Relaxed surfaces of C36N2S5 (C2)

Miller indices refer to the conventional cell with roughly a = 8.4 Å, b = 4.2 Å, c = 30.1 Å, beta = 119.8°. A slab's termination, or an adsorbate's site, needn't be the most stable one. Unless it was free, the lattice is the bulk crystal's, which may come from another functional.

A (100) slab (108 C, 6 N and 15 S atoms), relaxed in r2SCAN+rVV10 with the first 43 atoms held:
129
Lattice="4.2467 0 0 0 30.0086 0 0 0 23.1554" pbc="T T F"
N 1.455 8.724 10.444
C 2.772 8.763 10.517
C 0.781 7.57 10.578
C 3.585 7.585 10.582
S 3.521 10.375 10.621
C 1.471 6.342 10.714
C 2.89 6.355 10.697
C 0.761 5.12 10.836
C 3.596 5.124 10.828
C 1.469 3.899 10.957
C 2.887 3.903 10.955
S 2.439 14.344 11.003
C 0.762 2.68 11.081
C 3.592 2.681 11.081
C 1.47 1.456 11.205
C 2.884 1.458 11.206
C 0.762 0.234 11.329
C 3.592 0.235 11.329
C 1.469 29.022 11.454
C 2.885 29.022 11.454
S 1.222 12.795 11.578
C 0.761 27.799 11.578
C 3.593 27.799 11.578
C 1.469 26.577 11.702
C 2.885 26.576 11.702
C 0.762 25.356 11.826
C 3.592 25.355 11.826
C 2.884 24.132 11.95
C 1.47 24.134 11.95
C 0.762 22.91 12.075
C 3.592 22.909 12.074
S 2.439 11.246 12.153
C 1.469 21.691 12.199
C 2.887 21.687 12.2
C 0.761 20.47 12.319
C 3.596 20.466 12.327
C 1.471 19.248 12.441
S 3.521 15.215 12.534
C 2.89 19.235 12.458
C 2.772 16.827 12.639
C 0.781 18.02 12.578
C 3.585 18.005 12.574
N 1.455 16.867 12.711
C 0.13 10.807 7.018
N 3.059 10.773 6.961
S 4.107 16.481 7.011
C 0.244 8.397 7.136
C 0.941 9.626 7.051
C 2.384 9.615 7.051
S 0.929 12.39 7.121
C 0.948 7.164 7.245
C 3.071 8.383 7.15
C 2.359 7.161 7.251
C 0.236 5.942 7.36
C 3.064 5.937 7.361
C 0.94 4.72 7.482
C 2.357 4.72 7.481
S 2.84 14.926 7.5
C 0.23 3.498 7.606
C 3.063 3.496 7.606
C 0.936 2.274 7.732
C 2.354 2.275 7.731
C 0.229 1.055 7.858
C 3.058 1.055 7.859
C 0.935 29.841 7.986
C 2.349 29.841 7.986
C 0.227 28.619 8.114
C 3.056 28.619 8.114
C 0.932 27.399 8.243
C 2.349 27.399 8.243
S 3.982 13.474 8.404
C 0.223 26.177 8.373
C 3.056 26.178 8.374
C 0.931 24.953 8.503
C 2.348 24.955 8.504
S 0.868 17.264 8.627
C 0.225 23.732 8.631
C 3.054 23.737 8.629
C 2.346 22.515 8.742
C 3.055 21.29 8.839
C 0.935 22.51 8.751
C 0.109 18.861 8.893
C 0.922 20.042 8.915
C 2.366 20.058 8.922
C 0.228 21.276 8.855
N 3.04 18.896 8.978
C 0.922 5.548 14.24
C 2.366 5.532 14.234
N 3.04 6.694 14.178
C 0.228 4.314 14.3
C 3.055 4.3 14.317
C 0.109 6.729 14.263
C 0.935 3.08 14.404
C 2.346 3.075 14.414
C 0.225 1.858 14.525
C 3.054 1.853 14.527
S 0.868 8.326 14.529
C 0.931 0.637 14.652
C 2.348 0.635 14.652
S 3.982 12.116 14.751
C 0.223 29.422 14.783
C 3.056 29.421 14.782
C 0.932 28.2 14.912
C 2.349 28.199 14.912
C 0.227 26.98 15.041
C 3.056 26.98 15.041
C 0.935 25.758 15.169
C 2.349 25.757 15.17
C 0.229 24.535 15.297
C 3.058 24.536 15.297
C 0.936 23.316 15.424
C 2.354 23.315 15.424
C 0.23 22.092 15.55
C 3.063 22.094 15.55
S 2.84 10.664 15.655
C 0.94 20.87 15.673
C 2.357 20.871 15.675
C 0.236 19.648 15.795
C 3.064 19.653 15.794
C 0.948 18.427 15.911
C 2.359 18.43 15.904
S 0.929 13.2 16.035
C 0.244 17.193 16.02
C 3.071 17.207 16.005
S 4.107 9.109 16.145
C 0.13 14.783 16.138
C 0.941 15.965 16.104
C 2.384 15.976 16.104
N 3.059 14.817 16.195

A (201) slab (144 C, 8 N and 20 S atoms), relaxed in r2SCAN+rVV10 with the first 85 atoms held:
172
Lattice="4.2467 0 0 2.1233 32.4234 0 0 0 27.886" pbc="T T F"
S 4.562 13.306 10.968
S 1.398 17.206 11.792
C 4.895 18.797 12.078
C 1.462 19.975 12.145
N 3.578 18.828 12.154
C 2.905 19.989 12.151
C 3.594 21.224 12.154
C 5.014 21.209 12.169
C 1.473 22.447 12.177
C 2.884 22.452 12.169
C 3.592 23.679 12.187
C 5.01 23.675 12.188
C 2.886 24.905 12.201
C 5.716 24.903 12.2
C 3.593 26.134 12.215
C 5.007 26.133 12.214
C 2.886 27.362 12.229
C 5.715 27.362 12.229
C 3.592 28.59 12.242
C 5.009 28.589 12.242
C 1.47 1.079 12.298
C 2.884 1.081 12.299
C 0.762 2.309 12.312
C 3.592 2.311 12.313
C 1.469 3.534 12.326
C 2.887 3.539 12.325
C 0.761 4.761 12.344
C 3.596 4.766 12.336
C 2.89 6.004 12.345
C 2.884 29.819 12.257
C 5.716 29.819 12.257
C 3.592 31.047 12.271
C 5.009 31.048 12.271
C 2.886 32.275 12.284
C 5.715 32.275 12.285
C 1.471 5.989 12.36
C 0.781 7.225 12.362
C 3.585 7.239 12.368
N 1.455 8.386 12.359
C 2.772 8.417 12.435
S 3.521 10.007 12.721
S 2.439 13.908 13.546
S 1.222 12.304 13.943
S 2.439 10.701 14.34
S 3.521 14.601 15.165
N 1.455 16.223 15.527
C 2.772 16.192 15.451
C 3.585 17.37 15.518
C 5.028 17.384 15.524
C 1.471 18.62 15.526
C 2.89 18.604 15.541
C 3.596 19.842 15.55
C 5.008 19.847 15.542
C 1.469 21.074 15.56
C 2.887 21.07 15.561
C 3.592 22.298 15.573
C 5.009 22.3 15.574
C 2.884 23.528 15.587
C 5.717 23.53 15.588
C 3.592 24.757 15.601
C 5.009 24.758 15.602
C 2.885 25.984 15.615
C 5.715 25.985 15.615
C 3.593 27.214 15.629
C 5.007 27.214 15.629
C 2.885 28.443 15.644
C 5.715 28.443 15.644
C 0.764 0.934 15.698
C 3.592 0.93 15.699
C 1.473 2.162 15.709
C 2.884 2.157 15.717
C 0.767 3.399 15.717
C 3.594 3.384 15.732
C 1.462 4.634 15.741
C 2.905 4.62 15.735
N 3.578 5.781 15.732
C 3.592 29.67 15.657
C 5.009 29.67 15.657
C 2.884 30.899 15.672
C 5.717 30.898 15.671
C 3.592 32.129 15.686
C 5.009 32.127 15.685
C 0.649 5.812 15.808
S 1.398 7.402 16.094
S 4.562 11.303 16.918
S 2.305 18.51 7.908
N 1.639 21.322 8.734
C 2.956 21.289 8.743
S 3.624 19.613 8.811
C 3.772 22.46 8.791
C 5.214 22.479 8.779
C 1.66 23.715 8.803
C 3.079 23.699 8.807
C 3.786 24.935 8.819
C 5.198 24.941 8.819
C 3.077 26.163 8.833
C 5.906 26.167 8.834
C 3.783 27.39 8.846
C 5.2 27.392 8.846
C 0.948 1.11 8.906
C 3.778 1.109 8.906
C 1.653 2.336 8.916
C 3.07 2.336 8.916
C 0.943 3.565 8.926
C 3.776 3.564 8.925
C 1.649 4.795 8.938
C 3.066 4.793 8.937
C 3.075 28.62 8.859
C 5.907 28.621 8.859
C 3.781 29.849 8.872
C 5.199 29.849 8.872
C 3.074 31.075 8.884
C 5.904 31.075 8.884
C 3.781 32.304 8.896
C 5.195 32.304 8.896
C 0.942 6.022 8.954
C 3.77 6.018 8.954
C 1.649 7.249 8.98
C 3.06 7.244 8.987
C 0.94 8.486 9.024
C 3.767 8.471 9.036
C 1.632 9.716 9.1
C 3.074 9.703 9.098
C 0.816 10.889 9.236
N 3.746 10.864 9.172
S 1.596 12.439 9.606
S 4.745 16.533 10.055
S 3.473 14.928 10.272
S 3.456 9.682 17.588
S 4.728 8.089 17.823
S 1.588 12.139 18.303
N 3.743 13.717 18.738
C 5.061 13.692 18.672
C 1.63 14.866 18.802
C 3.072 14.878 18.803
C 3.765 16.111 18.857
C 5.185 16.096 18.87
C 1.648 17.332 18.908
C 3.058 17.337 18.901
C 3.769 18.564 18.931
C 5.188 18.56 18.932
C 1.649 19.786 18.946
C 3.066 19.788 18.947
N 1.656 3.255 19.05
C 3.777 21.017 18.959
C 5.19 21.016 18.958
C 1.654 22.245 18.968
C 3.071 22.245 18.968
C 3.78 23.471 18.978
C 5.197 23.471 18.978
C 1.661 24.699 18.989
C 3.074 24.699 18.989
C 3.784 25.928 19.002
C 5.201 25.928 19.002
C 3.081 27.154 19.015
C 5.909 27.154 19.015
C 3.79 28.381 19.028
C 5.204 28.382 19.028
C 3.084 29.61 19.04
C 5.914 29.612 19.041
C 1.671 0.864 19.07
C 3.091 0.881 19.059
C 0.982 2.097 19.066
C 3.785 2.119 19.065
C 2.971 3.294 19.087
C 3.791 30.834 19.051
C 5.21 30.839 19.051
C 3.084 32.06 19.062
C 5.92 32.067 19.057
S 3.656 4.936 19.167
S 2.87 5.574 21.033
S 1.364 6.792 21.001

A (201) slab (144 C, 8 N and 20 S atoms), relaxed in r2SCAN+rVV10 with the first 85 atoms held:
172
Lattice="4.2467 0 0 2.1233 32.4234 0 0 0 27.886" pbc="T T F"
S 4.562 13.306 10.968
S 1.398 17.206 11.792
C 4.895 18.797 12.078
C 1.462 19.975 12.145
N 3.578 18.828 12.154
C 2.905 19.989 12.151
C 3.594 21.224 12.154
C 5.014 21.209 12.169
C 1.473 22.447 12.177
C 2.884 22.452 12.169
C 3.592 23.679 12.187
C 5.01 23.675 12.188
C 2.886 24.905 12.201
C 5.716 24.903 12.2
C 3.593 26.134 12.215
C 5.007 26.133 12.214
C 2.886 27.362 12.229
C 5.715 27.362 12.229
C 3.592 28.59 12.242
C 5.009 28.589 12.242
C 1.47 1.079 12.298
C 2.884 1.081 12.299
C 0.762 2.309 12.312
C 3.592 2.311 12.313
C 1.469 3.534 12.326
C 2.887 3.539 12.325
C 0.761 4.761 12.344
C 3.596 4.766 12.336
C 2.89 6.004 12.345
C 2.884 29.819 12.257
C 5.716 29.819 12.257
C 3.592 31.047 12.271
C 5.009 31.048 12.271
C 2.886 32.275 12.284
C 5.715 32.275 12.285
C 1.471 5.989 12.36
C 0.781 7.225 12.362
C 3.585 7.239 12.368
N 1.455 8.386 12.359
C 2.772 8.417 12.435
S 3.521 10.007 12.721
S 2.439 13.908 13.546
S 1.222 12.304 13.943
S 2.439 10.701 14.34
S 3.521 14.601 15.165
N 1.455 16.223 15.527
C 2.772 16.192 15.451
C 3.585 17.37 15.518
C 5.028 17.384 15.524
C 1.471 18.62 15.526
C 2.89 18.604 15.541
C 3.596 19.842 15.55
C 5.008 19.847 15.542
C 1.469 21.074 15.56
C 2.887 21.07 15.561
C 3.592 22.298 15.573
C 5.009 22.3 15.574
C 2.884 23.528 15.587
C 5.717 23.53 15.588
C 3.592 24.757 15.601
C 5.009 24.758 15.602
C 2.885 25.984 15.615
C 5.715 25.985 15.615
C 3.593 27.214 15.629
C 5.007 27.214 15.629
C 2.885 28.443 15.644
C 5.715 28.443 15.644
C 0.764 0.934 15.698
C 3.592 0.93 15.699
C 1.473 2.162 15.709
C 2.884 2.157 15.717
C 0.767 3.399 15.717
C 3.594 3.384 15.732
C 1.462 4.634 15.741
C 2.905 4.62 15.735
N 3.578 5.781 15.732
C 3.592 29.67 15.657
C 5.009 29.67 15.657
C 2.884 30.899 15.672
C 5.717 30.898 15.671
C 3.592 32.129 15.686
C 5.009 32.127 15.685
C 0.649 5.812 15.808
S 1.398 7.402 16.094
S 4.562 11.303 16.918
S 2.238 18.455 8.004
N 1.524 21.324 8.743
S 3.561 19.649 8.78
C 2.843 21.29 8.751
C 3.659 22.466 8.797
C 5.101 22.482 8.783
C 2.966 23.704 8.811
C 5.794 23.72 8.806
C 3.673 24.94 8.822
C 5.086 24.945 8.821
C 2.966 26.167 8.833
C 5.795 26.172 8.834
C 3.673 27.396 8.845
C 5.09 27.398 8.845
C 0.847 1.115 8.904
C 3.677 1.115 8.905
C 1.555 2.342 8.915
C 2.972 2.341 8.915
C 0.848 3.571 8.926
C 3.68 3.569 8.926
C 1.557 4.8 8.939
C 2.973 4.799 8.938
C 2.966 28.625 8.857
C 5.798 28.627 8.857
C 3.675 29.854 8.87
C 5.091 29.854 8.869
C 2.969 31.081 8.882
C 5.799 31.081 8.882
C 3.677 32.309 8.893
C 5.092 32.31 8.893
C 0.852 6.028 8.956
C 3.68 6.023 8.957
C 2.973 7.25 8.988
C 1.562 7.254 8.981
C 0.857 8.491 9.02
C 3.684 8.476 9.033
C 1.553 9.722 9.088
C 2.996 9.71 9.086
N 3.671 10.871 9.146
C 0.741 10.896 9.21
S 1.531 12.453 9.548
S 4.716 16.532 10.07
S 3.446 14.93 10.318
S 3.461 9.682 17.597
S 4.733 8.088 17.825
S 1.596 12.144 18.293
N 3.752 13.721 18.729
C 5.07 13.696 18.663
C 1.639 14.869 18.796
C 3.081 14.882 18.798
C 3.774 16.114 18.856
C 5.194 16.1 18.868
C 1.657 17.336 18.908
C 3.068 17.341 18.901
C 3.779 18.567 18.932
C 5.197 18.563 18.932
C 1.659 19.79 18.947
C 3.075 19.792 18.948
C 3.786 21.02 18.96
C 5.2 21.019 18.959
C 1.664 22.248 18.969
C 3.081 22.248 18.969
C 3.79 23.474 18.979
C 5.206 23.474 18.979
C 1.67 24.703 18.99
C 3.084 24.703 18.99
C 3.794 25.931 19.003
C 5.211 25.931 19.002
C 3.09 27.157 19.015
C 5.919 27.158 19.015
C 3.799 28.384 19.028
C 5.213 28.386 19.029
C 3.093 29.613 19.04
C 5.923 29.615 19.041
C 1.681 0.867 19.07
C 3.1 0.884 19.058
C 0.991 2.101 19.067
C 3.794 2.121 19.065
N 1.664 3.258 19.051
C 2.98 3.299 19.092
C 3.8 30.838 19.051
C 5.219 30.843 19.051
C 3.094 32.063 19.062
C 5.929 32.07 19.057
S 3.67 4.934 19.187
S 2.85 5.585 21.041
S 1.352 6.81 20.993

A (20-1) slab (108 C, 6 N and 15 S atoms), relaxed in r2SCAN+rVV10 with the first 58 atoms held:
129
Lattice="4.2467 0 0 2.1233 28.0372 0 0 0 26.5685" pbc="T T F"
C 0.649 7.307 10.806
C 1.462 6.148 11.024
C 2.905 6.133 11.022
C 1.473 19.146 11.08
C 2.884 19.149 11.071
C 0.767 4.944 11.298
C 3.594 4.933 11.317
S 3.346 11.443 11.334
C 5.014 17.943 11.37
C 3.594 17.954 11.351
C 1.473 3.74 11.588
C 2.884 3.737 11.597
C 1.462 16.739 11.644
C 2.905 16.754 11.647
C 0.764 2.546 11.873
C 3.592 2.542 11.875
N 3.578 15.628 11.929
C 4.895 15.579 11.862
S 1.398 13.967 11.968
S 4.562 9.982 12.106
C 2.886 1.349 12.156
C 1.469 1.351 12.157
C 0.761 0.154 12.439
C 3.593 0.152 12.438
C 3.592 26.994 12.72
C 5.009 26.994 12.72
C 2.885 25.8 13.002
C 5.715 25.8 13.002
C 3.593 24.603 13.284
C 5.007 24.603 13.284
C 2.885 23.407 13.566
C 5.715 23.407 13.566
C 3.592 22.212 13.848
C 5.009 22.213 13.848
C 2.884 21.016 14.13
C 5.717 21.018 14.13
C 3.592 19.819 14.412
C 5.009 19.821 14.413
S 2.439 11.187 14.463
N 1.455 5.542 14.64
S 3.521 7.203 14.601
C 2.772 5.59 14.706
C 1.469 18.628 14.694
C 2.887 18.624 14.696
C 0.781 4.416 14.922
C 3.585 4.431 14.924
C 3.596 17.429 14.981
C 5.008 17.433 14.972
C 1.471 3.216 15.217
C 2.89 3.227 15.199
S 1.222 9.726 15.234
C 1.471 16.237 15.252
C 2.89 16.226 15.27
C 0.761 2.02 15.497
C 3.596 2.023 15.488
C 3.585 15.022 15.545
C 5.028 15.037 15.547
C 2.772 13.862 15.763
N 1.423 9.063 7.336
C 0.757 7.905 7.433
C 3.56 7.916 7.442
C 2.745 9.096 7.381
S 3.524 10.695 7.488
C 1.449 6.676 7.584
C 2.87 6.69 7.579
S 2.127 12.031 7.643
C 0.743 5.463 7.774
C 3.577 5.466 7.769
C 1.451 4.258 8
C 2.871 4.262 7.998
C 0.748 3.059 8.256
C 3.577 3.06 8.256
C 1.456 1.86 8.53
C 2.871 1.862 8.53
C 0.751 0.666 8.813
C 3.58 0.666 8.813
C 3.581 27.51 9.1
C 4.999 27.51 9.099
C 2.876 26.316 9.387
C 5.708 26.316 9.387
C 3.585 25.12 9.672
C 5.002 25.12 9.672
C 2.88 23.927 9.955
C 5.709 23.927 9.955
C 3.589 22.733 10.237
C 5.003 22.731 10.237
S 4.579 12.892 10.548
C 2.883 21.536 10.517
C 5.713 21.534 10.517
N 3.579 7.261 10.745
S 1.408 8.919 10.725
C 3.59 20.344 10.795
C 5.01 20.34 10.798
C 1.467 0.826 15.773
C 2.886 0.83 15.771
S 3.531 12.251 15.844
N 1.456 13.909 15.827
S 2.469 8.286 16.021
C 2.883 27.671 16.051
C 5.713 27.673 16.051
C 3.589 26.474 16.331
C 5.003 26.476 16.332
C 2.88 25.28 16.612
C 5.709 25.28 16.613
C 3.584 24.086 16.895
C 5.001 24.087 16.895
C 2.875 22.891 17.179
C 5.707 22.891 17.179
C 3.581 21.696 17.465
C 4.998 21.696 17.465
C 2.874 20.504 17.75
C 5.703 20.503 17.75
C 3.58 19.308 18.032
C 4.994 19.307 18.032
C 1.454 18.108 18.305
C 2.871 18.11 18.305
C 3.575 16.911 18.562
C 4.994 16.908 18.563
C 1.455 15.704 18.796
C 2.867 15.706 18.793
S 0.912 7.488 18.995
C 3.575 14.494 18.991
C 4.995 14.484 18.995
S 4.137 9.129 19.13
C 1.443 13.262 19.15
C 2.884 13.269 19.154
S 1.449 10.538 19.28
N 3.553 12.109 19.284
C 4.881 12.085 19.253

A (20-1) slab (108 C, 6 N and 15 S atoms), relaxed in r2SCAN+rVV10 with the first 58 atoms held:
129
Lattice="4.2467 0 0 2.1233 28.0372 0 0 0 26.5685" pbc="T T F"
C 0.649 7.307 10.806
C 1.462 6.148 11.024
C 2.905 6.133 11.022
C 1.473 19.146 11.08
C 2.884 19.149 11.071
C 0.767 4.944 11.298
C 3.594 4.933 11.317
S 3.346 11.443 11.334
C 5.014 17.943 11.37
C 3.594 17.954 11.351
C 1.473 3.74 11.588
C 2.884 3.737 11.597
C 1.462 16.739 11.644
C 2.905 16.754 11.647
C 0.764 2.546 11.873
C 3.592 2.542 11.875
N 3.578 15.628 11.929
C 4.895 15.579 11.862
S 1.398 13.967 11.968
S 4.562 9.982 12.106
C 2.886 1.349 12.156
C 1.469 1.351 12.157
C 0.761 0.154 12.439
C 3.593 0.152 12.438
C 3.592 26.994 12.72
C 5.009 26.994 12.72
C 2.885 25.8 13.002
C 5.715 25.8 13.002
C 3.593 24.603 13.284
C 5.007 24.603 13.284
C 2.885 23.407 13.566
C 5.715 23.407 13.566
C 3.592 22.212 13.848
C 5.009 22.213 13.848
C 2.884 21.016 14.13
C 5.717 21.018 14.13
C 3.592 19.819 14.412
C 5.009 19.821 14.413
S 2.439 11.187 14.463
N 1.455 5.542 14.64
S 3.521 7.203 14.601
C 2.772 5.59 14.706
C 1.469 18.628 14.694
C 2.887 18.624 14.696
C 0.781 4.416 14.922
C 3.585 4.431 14.924
C 3.596 17.429 14.981
C 5.008 17.433 14.972
C 1.471 3.216 15.217
C 2.89 3.227 15.199
S 1.222 9.726 15.234
C 1.471 16.237 15.252
C 2.89 16.226 15.27
C 0.761 2.02 15.497
C 3.596 2.023 15.488
C 3.585 15.022 15.545
C 5.028 15.037 15.547
C 2.772 13.862 15.763
C 0.775 7.91 7.449
N 1.446 9.067 7.364
C 2.763 9.099 7.442
C 3.581 7.922 7.473
S 2.181 12.061 7.468
C 1.467 6.678 7.584
C 2.887 6.692 7.582
C 0.76 5.466 7.764
C 3.593 5.468 7.758
S 3.514 10.684 7.753
C 1.468 4.257 7.986
C 2.885 4.261 7.983
C 0.762 3.058 8.24
C 3.591 3.059 8.24
C 1.469 1.86 8.515
C 2.884 1.861 8.515
C 0.762 0.665 8.8
C 3.592 0.665 8.8
C 3.592 27.509 9.089
C 5.009 27.51 9.088
C 2.885 26.315 9.377
C 5.716 26.315 9.377
C 3.592 25.12 9.664
C 5.009 25.12 9.664
C 2.886 23.927 9.948
C 5.715 23.926 9.948
C 3.594 22.732 10.232
C 5.008 22.731 10.231
S 4.586 12.889 10.545
C 2.886 21.536 10.514
C 5.716 21.534 10.513
N 3.579 7.261 10.746
S 1.404 8.921 10.723
C 3.592 20.343 10.794
C 5.01 20.339 10.796
C 1.468 0.826 15.772
C 2.886 0.83 15.77
S 3.531 12.251 15.844
N 1.456 13.909 15.826
S 2.468 8.286 16.021
C 2.883 27.671 16.049
C 5.714 27.672 16.05
C 3.59 26.474 16.329
C 5.004 26.476 16.329
C 2.881 25.28 16.61
C 5.711 25.28 16.61
C 3.587 24.086 16.893
C 5.003 24.087 16.893
C 2.877 22.891 17.178
C 5.71 22.891 17.178
C 3.584 21.697 17.464
C 5.001 21.697 17.464
C 2.876 20.504 17.75
C 5.706 20.504 17.75
C 3.583 19.309 18.033
C 4.998 19.308 18.032
C 1.458 18.109 18.306
C 2.875 18.111 18.306
C 3.58 16.912 18.563
C 4.998 16.909 18.564
C 1.46 15.704 18.796
C 2.872 15.707 18.793
S 0.926 7.483 19.012
C 3.58 14.494 18.99
C 5 14.484 18.994
S 4.146 9.122 19.136
C 1.448 13.262 19.149
C 2.889 13.27 19.153
S 1.455 10.539 19.283
N 3.558 12.109 19.283
C 4.886 12.084 19.251
